Relaxed point defects in In2S2Se (P61)

Each is one defect in a periodic cell, named by the atoms that it adds and removes. Nearby atoms may have rearranged, and its site needn't be the most stable one. Unless it was free, the lattice is the bulk crystal's, which may come from another functional.

One S vacancy (In36S35Se18, charge +2), relaxed in r2SCAN:
89
Lattice="10.6491 6.1483 0 0 12.2965 0 0 0 19.2018" pbc="T T T"
Se 4.83 4.087 0.032
Se 1.417 10.234 0.028
Se 8.496 10.113 0.063
S 1.186 5.801 0.5
S 4.841 11.891 0.544
S 8.494 5.812 0.635
In 8.187 10.726 2.517
In 4.736 3.925 2.633
In 1.476 10.116 2.638
S 2.941 8.126 2.656
S 6.304 14.317 2.7
In 8.394 5.461 3.229
In 1.56 6.129 3.198
Se 5.91 6.206 3.164
In 4.965 12.293 3.276
Se 2.33 12.483 3.255
Se 9.552 12.675 3.253
S 2.549 3.906 3.693
S 6.202 10.128 3.697
S 9.939 15.946 3.724
S 8.593 6.466 5.602
In 6.074 6.32 5.808
S 1.442 6.57 5.862
In 2.486 12.461 5.9
In 9.64 12.495 5.924
S 4.945 12.728 5.903
In 2.562 4.412 6.449
Se 4.67 8.403 6.415
Se 1.044 2.236 6.464
In 6.121 10.616 6.506
Se 8.151 14.549 6.471
In 9.718 16.671 6.482
S 5.03 4.37 6.859
S 1.511 10.457 6.899
S 8.579 10.51 6.873
In 1.175 2.292 9.094
S 2.16 4.557 9.095
In 4.72 8.431 9.06
S 5.709 10.699 9.13
In 8.247 14.606 9.104
S 9.27 16.868 9.085
In 4.592 4.449 9.622
Se 2.203 8.202 9.628
Se 9.295 8.219 9.62
In 1.062 10.589 9.634
In 8.151 10.601 9.648
Se 5.732 14.365 9.644
S 5.887 6.53 10.069
S 2.356 12.675 10.069
S 9.421 12.699 10.097
In 9.28 8.29 12.244
S 4.256 4.155 12.293
In 2.184 8.296 12.253
S 0.72 10.291 12.296
S 7.828 10.293 12.315
In 5.728 14.465 12.272
Se 1.12 5.989 12.809
Se 8.232 5.962 12.762
In 5.579 6.208 12.778
Se 4.704 12.133 12.814
In 2.064 12.334 12.772
In 9.128 12.361 12.816
S 0.883 2.195 13.235
S 4.413 8.356 13.284
S 7.954 14.509 13.318
In 8.115 5.932 15.363
In 1.026 6.036 15.421
In 4.597 12.153 15.431
S 5.672 5.73 15.464
S 2.142 11.891 15.479
S 9.229 11.909 15.513
In 1.052 1.773 15.884
Se 2.49 3.963 16.024
In 4.545 7.894 15.964
Se 6.06 10.079 16.038
In 8.079 14.053 16.006
Se 9.596 16.235 16.087
S 9.191 7.973 16.318
S 2.1 7.969 16.482
S 5.631 14.112 16.497
In 2.309 3.906 18.627
In 5.897 9.99 18.634
S 1.362 1.617 18.707
S 4.981 7.717 18.66
S 8.471 13.914 18.739
In 9.549 16.119 18.701
In 9.575 7.78 18.801
In 2.541 7.83 19.165
In 6.015 14.022 19.175

One S vacancy (In36S35Se18, charge -2), relaxed in r2SCAN:
89
Lattice="10.6491 6.1483 0 0 12.2965 0 0 0 19.2018" pbc="T T T"
In 2.423 7.765 0.144
Se 1.29 10.158 0.069
S 4.497 12.122 0.206
S 8.254 5.782 0.43
S 1.089 5.718 0.609
In 4.868 3.962 2.617
In 8.342 10.18 2.577
S 6.292 14.247 2.553
S 9.773 8.141 2.657
S 5.879 9.937 2.668
In 1.219 10.085 2.691
S 2.645 8.073 2.814
In 4.852 12.222 2.976
Se 2.187 12.448 3.107
In 8.543 6.058 3.201
Se 5.918 6.252 3.232
In 1.346 6.01 3.422
S 9.62 16.156 3.64
S 2.695 3.91 3.734
Se 9.403 12.166 3.746
S 4.961 12.457 5.558
In 2.539 12.401 5.717
In 6.048 6.267 5.87
S 8.518 6.475 5.876
S 1.398 6.421 6.033
In 6.61 10.377 6.045
Se 4.613 8.325 6.35
In 9.636 16.58 6.38
Se 1.167 2.205 6.464
In 2.68 4.38 6.455
Se 8.339 14.305 6.548
In 9.61 11.785 6.581
S 1.447 10.484 6.817
S 5.114 4.258 6.932
S 6.134 10.748 8.803
In 4.969 8.582 8.907
In 1.32 2.231 9.071
In 8.312 14.661 9.098
S 9.297 16.925 9.085
S 2.233 4.515 9.167
In 8.587 10.781 9.309
Se 9.428 8.241 9.535
In 1.083 10.594 9.548
In 4.673 4.496 9.639
Se 2.445 8.338 9.629
Se 5.794 14.395 9.707
S 5.889 6.619 10.12
S 2.441 12.62 10.095
S 9.628 12.942 10.227
S 7.949 10.401 12.065
In 2.271 8.364 12.234
In 9.318 8.366 12.157
S 4.317 4.217 12.335
S 0.737 10.303 12.275
In 5.738 14.486 12.322
Se 1.203 6.06 12.836
Se 8.223 6.078 12.796
In 5.583 6.305 12.842
In 2.064 12.341 12.811
In 9.185 12.429 12.781
Se 4.712 12.16 12.887
S 0.869 2.191 13.266
S 7.98 14.57 13.303
S 4.425 8.432 13.404
In 1.031 6.044 15.438
In 8.136 6.048 15.418
S 9.221 11.935 15.435
S 5.684 5.82 15.521
S 2.116 11.917 15.492
In 4.588 12.128 15.539
In 0.956 1.758 16.003
In 8.064 14.087 15.959
Se 9.586 16.27 16.014
Se 2.427 3.946 16.073
In 4.539 7.957 16.154
Se 5.993 10.119 16.302
S 9.161 8.01 16.446
S 5.604 14.216 16.367
S 2.07 7.928 16.584
S 8.413 13.944 18.628
In 9.434 16.191 18.629
S 1.305 1.602 18.697
In 2.257 3.876 18.701
S 4.851 7.75 18.815
In 5.826 10.034 19.136
Se 8.464 10.32 19.14
In 5.957 14.087 19.088
Se 4.787 4.165 19.199
In 9.515 7.901 19.196

One S vacancy (In36S35Se18, charge +1, atomic moments summing to 0.5 μB), relaxed in r2SCAN:
89
Lattice="10.6491 6.1483 0 0 12.2965 0 0 0 19.2018" pbc="T T T"
Se 4.82 4.082 0.025
Se 1.416 10.249 0.018
In 6.027 14.02 0.008
Se 8.454 10.113 0.291
S 1.171 5.81 0.462
S 4.794 11.915 0.532
S 8.486 5.854 0.583
In 4.747 3.946 2.631
In 1.464 10.136 2.636
S 2.882 8.114 2.668
S 6.328 14.351 2.698
In 8.569 9.94 3
In 8.425 5.587 3.183
In 1.462 6.139 3.21
Se 5.906 6.24 3.152
In 5.065 12.27 3.246
Se 9.47 12.424 3.226
Se 2.387 12.477 3.236
S 2.554 3.94 3.682
S 9.891 15.987 3.663
S 6.19 10.122 3.757
S 8.587 6.483 5.614
In 6.066 6.318 5.79
In 9.618 12.488 5.849
S 1.425 6.589 5.882
In 2.519 12.474 5.868
S 4.962 12.757 5.906
Se 1.057 2.241 6.447
In 2.555 4.434 6.422
Se 4.642 8.365 6.446
In 6.103 10.589 6.404
Se 8.15 14.555 6.432
In 9.72 16.668 6.431
S 5.024 4.366 6.854
S 1.51 10.479 6.876
S 8.562 10.532 6.888
In 1.174 2.291 9.07
S 2.162 4.555 9.086
In 4.731 8.43 9.066
S 5.71 10.695 9.085
In 8.259 14.615 9.058
S 9.276 16.878 9.057
In 4.592 4.45 9.606
Se 2.208 8.208 9.632
Se 9.296 8.228 9.612
In 1.064 10.591 9.608
In 8.147 10.618 9.609
Se 5.747 14.372 9.636
S 5.882 6.526 10.086
S 2.35 12.68 10.064
S 9.409 12.717 10.097
In 9.274 8.302 12.232
S 4.252 4.153 12.29
In 2.189 8.314 12.253
S 0.717 10.304 12.283
S 7.827 10.306 12.295
In 5.727 14.465 12.265
Se 1.119 6.008 12.805
Se 8.219 5.973 12.752
In 5.566 6.21 12.788
Se 4.702 12.135 12.819
In 2.061 12.344 12.77
In 9.123 12.373 12.814
S 0.875 2.199 13.227
S 4.412 8.363 13.298
S 7.943 14.515 13.323
In 8.121 5.947 15.356
In 1.034 6.043 15.423
In 4.603 12.148 15.446
S 5.676 5.747 15.47
S 2.142 11.898 15.469
S 9.234 11.925 15.505
In 1.035 1.773 15.895
Se 2.487 3.959 16.01
In 4.565 7.916 16.004
In 8.078 14.064 16.028
Se 6.074 10.097 16.094
Se 9.599 16.25 16.072
S 9.167 8.011 16.268
S 2.11 7.976 16.477
S 5.629 14.113 16.505
In 2.299 3.909 18.621
S 1.306 1.64 18.668
S 4.971 7.74 18.682
In 5.949 10.005 18.725
S 8.478 13.941 18.724
In 9.548 16.155 18.694
In 9.502 7.895 18.77
In 2.531 7.837 19.182

One S vacancy (In36S35Se18, charge -1, atomic moments summing to 0.6 μB), relaxed in r2SCAN:
89
Lattice="10.6491 6.1483 0 0 12.2965 0 0 0 19.2018" pbc="T T T"
Se 4.828 4.152 0.008
In 2.464 7.795 0.111
Se 1.322 10.186 0.058
S 4.537 12.097 0.237
S 8.28 5.797 0.423
S 1.145 5.735 0.56
In 8.448 10.251 2.453
In 4.875 3.966 2.629
S 9.832 8.19 2.621
S 6.311 14.26 2.587
S 6.008 9.966 2.736
In 1.271 10.107 2.681
S 2.714 8.106 2.783
In 4.912 12.213 2.986
Se 2.262 12.458 3.146
In 8.578 6.114 3.17
Se 5.941 6.263 3.214
In 1.397 6.049 3.348
Se 9.42 12.381 3.435
S 9.669 16.219 3.631
S 2.685 3.925 3.716
S 4.992 12.498 5.613
In 6.079 6.267 5.835
In 2.549 12.407 5.762
S 8.538 6.509 5.871
S 1.35 6.447 5.955
In 9.469 11.862 6.169
Se 4.741 8.425 6.302
In 6.587 10.542 6.258
In 2.621 4.407 6.431
In 9.636 16.606 6.366
Se 1.138 2.206 6.47
Se 8.267 14.367 6.452
S 1.447 10.483 6.834
S 5.062 4.321 6.922
In 4.827 8.48 8.894
S 5.889 10.738 8.941
In 8.264 14.556 9.016
In 1.238 2.302 9.077
S 2.203 4.558 9.147
S 9.265 16.82 9.086
In 1.055 10.589 9.542
In 4.642 4.488 9.629
Se 2.323 8.267 9.602
Se 9.32 8.328 9.612
Se 5.755 14.382 9.68
In 8.083 10.619 9.973
S 5.882 6.606 10.097
S 2.336 12.663 10.09
S 9.429 12.674 10.144
In 2.275 8.341 12.222
S 4.315 4.207 12.318
In 9.342 8.262 12.258
S 0.755 10.288 12.264
In 5.745 14.481 12.3
S 7.882 10.284 12.49
Se 1.185 6.038 12.818
Se 8.236 5.979 12.792
In 5.596 6.278 12.849
In 2.082 12.323 12.812
Se 4.728 12.153 12.862
In 9.2 12.424 12.866
S 0.918 2.191 13.26
S 7.985 14.55 13.297
S 4.433 8.41 13.366
In 1.078 6.042 15.446
In 8.157 6.001 15.428
S 5.701 5.811 15.516
S 2.144 11.898 15.48
S 9.267 11.949 15.495
In 4.614 12.118 15.522
In 1.002 1.747 15.999
Se 2.476 3.941 16.047
In 8.083 14.084 16.01
Se 9.617 16.241 16.027
In 4.581 7.957 16.151
Se 6.021 10.116 16.285
S 9.197 7.985 16.4
S 5.623 14.198 16.379
S 2.114 7.946 16.56
S 1.349 1.604 18.679
In 2.306 3.877 18.674
S 8.438 13.941 18.668
In 9.461 16.186 18.653
S 4.901 7.755 18.814
Se 8.504 10.306 19.035
In 5.873 10.029 19.129
In 5.983 14.076 19.112
In 9.555 7.894 19.154

One Se vacancy (In36S36Se17, charge +2), relaxed in r2SCAN:
89
Lattice="10.6491 6.1483 0 0 12.2965 0 0 0 19.2018" pbc="T T T"
Se 4.953 4.193 0.013
In 2.445 7.731 0
Se 1.413 10.17 0.049
S 1.153 5.66 0.432
S 8.398 5.587 0.501
S 4.68 12.149 0.517
S 9.708 8.234 2.441
In 4.925 4.032 2.64
S 2.831 8.045 2.646
In 1.439 10.089 2.693
S 6.408 14.348 2.651
Se 9.491 12.46 3.02
In 1.487 6.014 3.164
In 8.638 6.034 3.2
Se 6.01 6.323 3.189
Se 2.402 12.443 3.244
In 5.059 12.354 3.257
S 6.037 10.073 3.434
In 8.493 10.112 3.519
S 2.712 3.906 3.675
S 9.852 16.212 3.708
In 9.593 12.553 5.679
In 6.104 6.261 5.812
S 1.392 6.537 5.806
S 8.569 6.532 5.834
In 2.529 12.439 5.87
S 5.002 12.68 5.89
S 8.594 10.278 6.105
In 6.059 10.443 6.195
Se 1.089 2.23 6.438
In 2.583 4.418 6.403
Se 4.582 8.292 6.401
Se 8.124 14.514 6.43
In 9.703 16.671 6.418
S 5.035 4.335 6.877
S 1.499 10.479 6.913
S 5.811 10.668 8.898
In 4.758 8.414 9.021
In 1.166 2.347 9.06
S 2.181 4.593 9.072
In 8.253 14.551 9.065
S 9.26 16.807 9.075
In 4.615 4.471 9.609
Se 9.268 8.301 9.625
In 1.049 10.605 9.619
Se 5.733 14.365 9.629
Se 2.249 8.245 9.654
In 8.01 10.584 9.941
S 5.914 6.547 10.111
S 9.409 12.612 10.051
S 2.274 12.726 10.112
In 5.744 14.477 12.246
S 4.283 4.172 12.306
In 2.206 8.328 12.27
In 9.286 8.29 12.259
S 0.719 10.301 12.298
S 7.8 10.293 12.465
Se 1.158 5.997 12.793
In 5.6 6.213 12.828
Se 4.678 12.158 12.779
In 2.019 12.366 12.801
In 9.178 12.385 12.821
Se 8.24 6.025 12.936
S 0.83 2.207 13.345
S 4.432 8.369 13.328
S 7.979 14.52 13.265
In 1.054 5.981 15.421
In 4.596 12.246 15.377
S 2.151 11.904 15.477
S 9.246 11.906 15.471
S 5.676 5.766 15.55
In 8.116 6.056 15.578
In 8.098 14.067 15.95
In 1.021 1.76 16.014
Se 2.525 3.92 16.016
In 4.511 7.908 15.967
Se 9.598 16.26 16.044
Se 6.007 10.153 16.133
S 5.654 14.178 16.449
S 2.074 7.942 16.494
S 9.207 8.028 16.705
In 2.455 3.854 18.632
In 5.216 10.175 18.565
S 8.518 13.779 18.64
In 9.567 15.998 18.646
S 1.569 1.534 18.68
S 4.916 7.801 18.725
In 9.825 7.503 19.16
In 6.115 14.117 19.156

One Se vacancy (In36S36Se17, charge -2), relaxed in r2SCAN:
89
Lattice="10.6491 6.1483 0 0 12.2965 0 0 0 19.2018" pbc="T T T"
Se 4.776 4.013 0.038
In 6.005 13.97 0.038
In 2.581 7.854 0.067
Se 1.329 10.2 0.064
S 1.234 5.76 0.424
S 8.14 5.539 0.466
S 4.755 11.889 0.48
In 8.041 10.19 2.235
S 9.645 8.292 2.406
In 4.866 3.997 2.653
In 1.333 10.123 2.679
S 6.33 14.308 2.738
S 2.741 8.092 2.763
In 8.554 6.139 3
In 1.401 6.005 3.145
Se 9.418 12.341 3.111
Se 5.887 6.319 3.209
In 4.962 12.255 3.157
Se 2.322 12.469 3.239
S 9.731 16.294 3.645
S 2.651 3.914 3.71
S 6.118 10.181 3.843
In 9.512 12.325 5.725
In 6.054 6.323 5.817
S 1.311 6.491 5.843
S 8.504 6.557 5.795
In 2.461 12.471 5.871
S 4.89 12.762 5.957
In 9.625 16.697 6.325
In 2.521 4.395 6.427
Se 8.16 14.475 6.393
Se 0.998 2.228 6.502
Se 4.587 8.378 6.47
In 6.051 10.614 6.472
S 1.427 10.462 6.834
S 4.982 4.381 6.89
S 8.499 10.47 6.954
In 8.301 14.519 9.004
S 9.264 16.795 9.04
In 1.145 2.257 9.147
S 2.173 4.513 9.126
In 4.733 8.408 9.066
S 5.732 10.655 9.189
In 4.606 4.437 9.626
In 1.054 10.572 9.555
Se 2.218 8.197 9.655
In 8.181 10.511 9.712
Se 5.785 14.366 9.661
Se 9.347 8.179 9.877
S 2.423 12.612 9.974
S 5.872 6.52 10.108
S 9.423 12.652 10.123
S 4.337 4.146 12.328
In 2.286 8.362 12.278
S 0.786 10.328 12.272
In 5.806 14.449 12.29
S 7.904 10.314 12.396
Se 8.242 5.852 12.655
In 9.347 8.283 12.71
In 2.191 12.339 12.724
Se 1.206 6.059 12.831
Se 4.824 12.101 12.846
In 5.627 6.223 12.855
In 9.207 12.371 12.856
S 1.165 2.266 13.05
S 8.021 14.509 13.343
S 4.484 8.38 13.359
In 8.263 5.886 15.279
S 2.194 11.922 15.404
S 5.802 5.799 15.526
In 1.179 6.095 15.46
S 9.226 8.149 15.457
S 9.371 11.951 15.533
In 4.66 12.09 15.51
In 1.077 1.842 15.793
Se 2.611 4.004 15.984
In 8.11 14.037 16.062
In 4.758 7.95 16.235
Se 9.653 16.192 16.15
Se 6.206 10.15 16.294
S 2.266 8.013 16.529
S 5.654 14.13 16.461
S 1.05 1.654 18.402
In 2.266 3.761 18.59
S 8.449 13.753 18.721
In 9.023 8.039 18.849
In 9.444 16.029 18.807
S 5.026 7.818 18.85
In 6.429 9.99 19.054

One Se vacancy (In36S36Se17, charge +1, atomic moments summing to 0.5 μB), relaxed in r2SCAN:
89
Lattice="10.6491 6.1483 0 0 12.2965 0 0 0 19.2018" pbc="T T T"
Se 4.855 4.038 0.026
Se 1.414 10.27 0.009
S 8.285 5.685 0.45
S 1.184 5.804 0.419
S 4.989 11.82 0.449
S 9.683 8.242 2.481
In 4.88 3.965 2.639
In 1.394 10.148 2.628
S 2.824 8.134 2.667
S 6.388 14.306 2.674
Se 9.474 12.454 3.044
In 8.573 6.049 3.137
In 1.487 6.082 3.124
In 5.079 12.241 3.133
Se 5.937 6.279 3.181
Se 2.433 12.471 3.171
S 6.073 9.985 3.51
In 8.521 10.094 3.597
S 2.653 3.941 3.667
S 9.824 16.254 3.679
In 9.592 12.58 5.694
In 6.057 6.243 5.799
S 8.513 6.545 5.809
S 1.391 6.554 5.806
In 2.556 12.439 5.8
S 5.018 12.659 5.831
S 8.603 10.314 6.177
In 6.056 10.44 6.22
Se 1.09 2.204 6.426
In 2.552 4.413 6.379
Se 4.562 8.29 6.408
Se 8.122 14.545 6.435
In 9.685 16.711 6.397
S 5.003 4.309 6.865
S 1.481 10.518 6.89
S 5.807 10.653 8.92
In 1.171 2.321 9.05
In 4.742 8.4 9.019
S 2.16 4.577 9.062
In 8.26 14.569 9.072
S 9.272 16.824 9.077
In 4.59 4.437 9.604
Se 9.27 8.305 9.618
In 1.059 10.623 9.631
Se 5.744 14.346 9.65
Se 2.232 8.253 9.654
In 8.018 10.589 9.951
S 5.885 6.52 10.088
S 9.404 12.626 10.068
S 2.289 12.73 10.138
S 4.265 4.151 12.288
In 2.22 8.338 12.28
In 9.294 8.262 12.258
S 0.731 10.311 12.316
In 5.725 14.449 12.282
S 7.827 10.285 12.471
Se 1.166 6.01 12.809
Se 8.219 5.982 12.835
In 5.571 6.209 12.816
Se 4.682 12.138 12.869
In 2.04 12.355 12.876
In 9.186 12.383 12.865
S 4.442 8.373 13.312
S 7.966 14.509 13.287
S 0.83 2.193 13.353
In 1.098 6.024 15.444
S 5.652 5.733 15.492
In 8.09 6.004 15.47
S 2.14 11.927 15.547
S 9.287 11.934 15.508
In 4.614 12.134 15.518
Se 2.504 3.92 16.037
In 4.588 7.918 16.045
In 8.113 14.075 16.005
Se 9.609 16.271 16.026
In 0.959 1.774 16.059
Se 6.124 10.08 16.093
S 2.128 7.997 16.471
S 9.09 8.054 16.471
S 5.665 14.133 16.479
In 9.557 16.137 18.645
S 1.197 1.681 18.717
In 2.337 3.878 18.653
S 4.976 7.7 18.7
S 8.546 13.884 18.67
In 6.226 9.865 18.756
In 9.358 7.865 19.085
In 2.539 7.868 19.188
In 6.108 14 19.18

One Se vacancy (In36S36Se17, charge -1, atomic moments summing to 0.6 μB), loosely relaxed in r2SCAN:
89
Lattice="10.6491 6.1483 0 0 12.2965 0 0 0 19.2018" pbc="T T T"
Se 4.786 4.031 0.049
In 2.584 7.865 0.04
Se 1.376 10.242 0.048
In 6.019 13.993 0.037
S 8.246 5.691 0.424
S 1.204 5.777 0.428
S 4.777 11.901 0.5
In 8.073 10.182 2.243
S 9.692 8.283 2.512
In 4.84 3.979 2.662
S 2.736 8.095 2.723
In 1.34 10.135 2.66
S 6.328 14.314 2.74
In 1.391 6.017 3.133
In 8.552 6.123 3.087
Se 9.398 12.338 3.09
Se 5.896 6.299 3.192
In 4.967 12.262 3.175
Se 2.326 12.478 3.233
S 9.737 16.272 3.627
S 2.622 3.912 3.693
S 6.127 10.157 3.79
In 9.49 12.333 5.714
In 6.034 6.301 5.811
S 1.291 6.494 5.814
S 8.496 6.538 5.805
In 2.455 12.456 5.872
S 4.894 12.72 5.94
In 9.626 16.672 6.333
In 2.498 4.39 6.413
Se 8.142 14.472 6.386
Se 0.99 2.21 6.479
Se 4.576 8.359 6.451
In 6.057 10.573 6.465
S 1.427 10.443 6.82
S 4.964 4.357 6.863
S 8.504 10.452 6.917
In 8.291 14.515 9.007
S 9.262 16.791 9.026
In 1.132 2.25 9.128
S 2.164 4.507 9.099
In 4.714 8.398 9.059
S 5.734 10.64 9.16
In 4.598 4.423 9.616
Se 2.199 8.191 9.646
In 1.048 10.568 9.56
In 8.179 10.513 9.701
Se 5.776 14.351 9.652
Se 9.321 8.17 9.814
S 2.404 12.616 9.991
S 5.864 6.51 10.087
S 9.42 12.647 10.121
S 4.32 4.146 12.319
In 2.276 8.359 12.278
S 0.774 10.323 12.279
In 5.791 14.45 12.288
S 7.887 10.31 12.396
In 9.329 8.294 12.641
Se 8.254 5.878 12.681
In 2.166 12.336 12.742
Se 1.199 6.052 12.832
In 5.62 6.216 12.839
Se 4.795 12.11 12.856
In 9.201 12.369 12.857
S 1.112 2.258 13.094
S 4.483 8.377 13.349
S 8.009 14.507 13.337
In 8.245 5.906 15.313
S 2.188 11.928 15.448
S 5.783 5.778 15.517
In 1.164 6.087 15.456
S 9.358 11.952 15.548
In 4.659 12.107 15.521
S 9.198 8.143 15.684
In 1.039 1.826 15.8
Se 2.583 3.977 16
In 8.125 14.056 16.051
Se 9.686 16.208 16.088
In 4.742 7.942 16.203
Se 6.21 10.142 16.272
S 2.251 8.001 16.529
S 5.671 14.134 16.487
S 1.132 1.638 18.468
In 2.282 3.819 18.601
S 8.47 13.858 18.729
In 9.505 16.118 18.72
S 5.034 7.804 18.822
In 6.384 10.001 19.011
In 9.314 7.99 19.109

One In vacancy (In35S36Se18, charge -3), loosely relaxed in r2SCAN:
89
Lattice="10.6491 6.1483 0 0 12.2965 0 0 0 19.2018" pbc="T T T"
In 2.475 7.886 0.047
In 9.595 7.914 0.047
Se 1.357 10.283 0.036
Se 8.366 10.243 0.074
S 4.652 11.999 0.189
S 1.159 5.817 0.472
S 8.376 5.799 0.474
In 4.964 3.821 2.459
In 5.11 12.336 2.588
S 2.789 8.152 2.718
In 1.378 10.189 2.66
In 8.389 10.165 2.708
S 9.868 8.179 2.754
Se 5.955 6.214 3.149
In 1.468 6.081 3.193
In 8.581 6.073 3.18
Se 2.503 12.431 3.261
Se 9.474 12.467 3.263
S 6.29 14.303 3.348
S 2.732 4.004 3.642
S 6.112 10.26 3.623
S 9.807 16.253 3.702
In 6.032 6.216 5.755
S 1.397 6.485 5.917
S 8.483 6.485 5.9
In 2.598 12.392 5.877
In 9.581 12.434 5.905
In 2.601 4.336 6.323
Se 1.071 2.18 6.393
Se 4.635 8.333 6.399
In 6.016 10.618 6.354
S 4.9 12.761 6.396
In 9.605 16.632 6.45
Se 8.147 14.464 6.622
S 8.48 10.411 6.781
S 5.019 4.314 6.908
S 1.411 10.464 6.884
In 1.18 2.241 9.003
In 4.756 8.327 9.015
S 2.195 4.469 9.1
S 5.72 10.566 9.161
S 9.259 16.802 9.159
In 8.234 14.544 9.349
In 8.157 10.516 9.519
Se 2.225 8.182 9.638
Se 9.318 8.15 9.641
In 1.05 10.558 9.588
In 4.612 4.299 9.673
Se 5.705 14.246 9.78
S 9.563 12.518 9.873
S 5.857 6.433 10.107
S 2.317 12.648 10.06
In 2.232 8.313 12.252
In 9.331 8.352 12.261
S 0.781 10.306 12.311
S 7.888 10.345 12.272
S 4.322 4.119 12.372
S 8.267 14.699 12.521
In 9.202 12.444 12.643
In 5.836 14.436 12.589
Se 4.705 12.046 12.699
Se 1.184 6.001 12.815
Se 8.251 6.054 12.844
In 5.598 6.195 12.836
In 2.087 12.374 12.79
S 0.897 2.21 13.293
S 4.44 8.357 13.298
S 9.146 12.089 15.348
In 4.662 12.153 15.334
In 0.953 6.076 15.44
S 5.688 5.796 15.509
In 8.151 6.008 15.474
S 2.192 11.976 15.488
S 5.758 14.343 15.482
In 4.518 7.926 16.039
Se 9.521 16.191 16.029
In 1.011 1.791 16.092
Se 2.415 4.019 16.057
Se 6.051 10.093 16.073
S 2.061 8.008 16.475
S 9.193 7.984 16.484
In 8.01 14.025 16.452
S 1.367 1.718 18.733
In 2.49 3.968 18.719
S 4.903 7.744 18.691
In 5.825 10.042 18.721
In 9.479 16.109 18.684
S 8.352 13.995 18.869
Se 4.944 3.822 19.133

One In vacancy (In35S36Se18, charge -2, atomic moments summing to 0.6 μB), relaxed in r2SCAN:
89
Lattice="10.6491 6.1483 0 0 12.2965 0 0 0 19.2018" pbc="T T T"
In 2.495 7.858 0.03
Se 1.321 10.227 0.048
In 9.598 7.898 0.052
Se 8.4 10.246 0.082
Se 4.949 3.441 0.182
S 4.703 11.957 0.178
S 1.225 5.767 0.507
S 8.363 5.797 0.483
In 4.988 12.121 2.564
In 4.83 3.734 2.687
S 2.799 8.153 2.723
In 1.299 10.114 2.665
In 8.417 10.168 2.709
S 9.853 8.155 2.768
In 8.582 6.037 3.187
In 1.445 6.116 3.213
Se 5.935 6.095 3.185
Se 2.42 12.391 3.221
Se 9.444 12.491 3.274
S 6.12 10.147 3.622
S 2.596 3.988 3.737
S 9.75 16.193 3.735
S 5.92 14.051 3.801
In 6.035 6.241 5.787
In 2.546 12.468 5.821
S 8.484 6.497 5.886
S 1.378 6.577 5.916
In 9.567 12.508 5.931
S 4.959 12.843 6.196
In 6.083 10.604 6.301
Se 1.049 2.226 6.42
In 2.536 4.429 6.41
Se 4.63 8.371 6.371
In 9.628 16.657 6.494
S 8.529 10.42 6.744
Se 8.184 14.51 6.738
S 4.977 4.345 6.907
S 1.461 10.534 6.898
In 1.161 2.276 9.029
In 4.751 8.392 8.988
S 5.721 10.658 9.038
S 2.169 4.522 9.115
S 9.293 16.862 9.173
In 8.164 10.555 9.488
In 4.61 4.361 9.649
Se 2.234 8.24 9.627
Se 9.295 8.177 9.618
In 1.072 10.619 9.622
In 8.272 14.611 9.59
Se 5.686 14.291 9.7
S 9.627 12.514 9.822
S 5.855 6.501 10.085
S 2.33 12.709 10.085
In 2.26 8.335 12.247
In 9.317 8.369 12.244
S 7.882 10.378 12.23
S 4.341 4.134 12.324
S 0.791 10.318 12.326
S 8.28 14.681 12.349
In 9.291 12.424 12.547
In 5.806 14.402 12.504
Se 4.691 11.997 12.634
Se 1.26 5.992 12.794
Se 8.248 6.071 12.833
In 5.604 6.207 12.823
In 2.083 12.39 12.82
S 0.876 2.225 13.316
S 4.466 8.374 13.298
In 4.724 12.135 15.26
S 9.19 12.139 15.258
S 5.812 14.348 15.312
In 1.006 6.061 15.425
S 5.703 5.794 15.503
In 8.159 6.05 15.465
S 2.253 11.997 15.485
In 4.536 7.929 16.02
Se 9.579 16.246 15.984
In 1.037 1.8 16.092
Se 2.463 4.021 16.132
Se 6.087 10.087 16.07
In 8.06 14.087 16.332
S 2.082 8.008 16.468
S 9.214 8.008 16.483
In 9.448 16.117 18.643
S 1.356 1.653 18.739
S 4.922 7.693 18.684
In 5.869 9.986 18.717
In 2.534 3.875 18.803
S 8.262 14.024 18.765
